Relaxed point defects in ScTiNi2Pt4 (I4/mmm)

Each is one defect in a periodic cell, named by the atoms that it adds and removes. Nearby atoms may have rearranged, and its site needn't be the most stable one. Unless it was free, the lattice is the bulk crystal's, which may come from another functional.

One Ni vacancy (Ni11Pt24Sc6Ti6, net moment 2.8 μB), relaxed in r2SCAN:
47
Lattice="0 -5.5021 7.5492 0 5.5021 7.5492 -8.2532 -2.7511 -3.7746" pbc="T T T"
Pt -6.872 -1.362 -1.855
Ni -5.473 -2.751 0
Sc -5.499 0.006 0.021
Pt -6.872 -4.14 1.855
Pt -6.884 -1.386 1.903
Pt -4.127 -1.376 1.887
Pt -1.369 -1.365 1.872
Pt -6.885 1.389 1.908
Pt -1.381 1.389 1.919
Ti -5.521 -5.502 3.775
Ni -5.516 -2.778 3.772
Sc -2.754 -2.757 3.754
Ti -5.5 0 3.775
Ni -2.78 0 3.775
Ti 0 0 3.775
Sc -2.754 2.757 3.795
Ni 0 2.755 3.781
Pt -1.38 -4.114 5.635
Pt -6.885 -1.389 5.641
Pt -1.381 -1.389 5.63
Pt -6.884 1.386 5.646
Pt -4.128 -6.869 5.666
Pt -6.873 -4.139 5.688
Pt -4.127 -4.127 5.662
Pt -4.125 -1.384 5.658
Pt -4.127 1.376 5.662
Pt -1.369 1.365 5.678
Pt -1.369 4.14 5.682
Ni -5.469 -2.751 7.549
Ti -2.732 -2.751 7.549
Sc 0 -0.109 7.546
Sc -5.499 -0.006 7.529
Ni -2.737 -0.027 7.546
Ti -2.753 2.751 7.549
Ni 0 2.751 7.549
Ni -2.737 -5.475 7.552
Sc 0 -5.393 7.553
Pt -4.125 -4.118 9.441
Pt -6.873 -1.363 9.41
Pt -4.127 -1.376 9.437
Pt -4.128 1.367 9.432
Pt -1.369 1.362 9.416
Pt -1.38 -1.388 9.463
Ni -5.516 -2.724 11.327
Ni -2.784 0 11.324
Ti 0 0 11.324
Ni 0 2.747 11.318
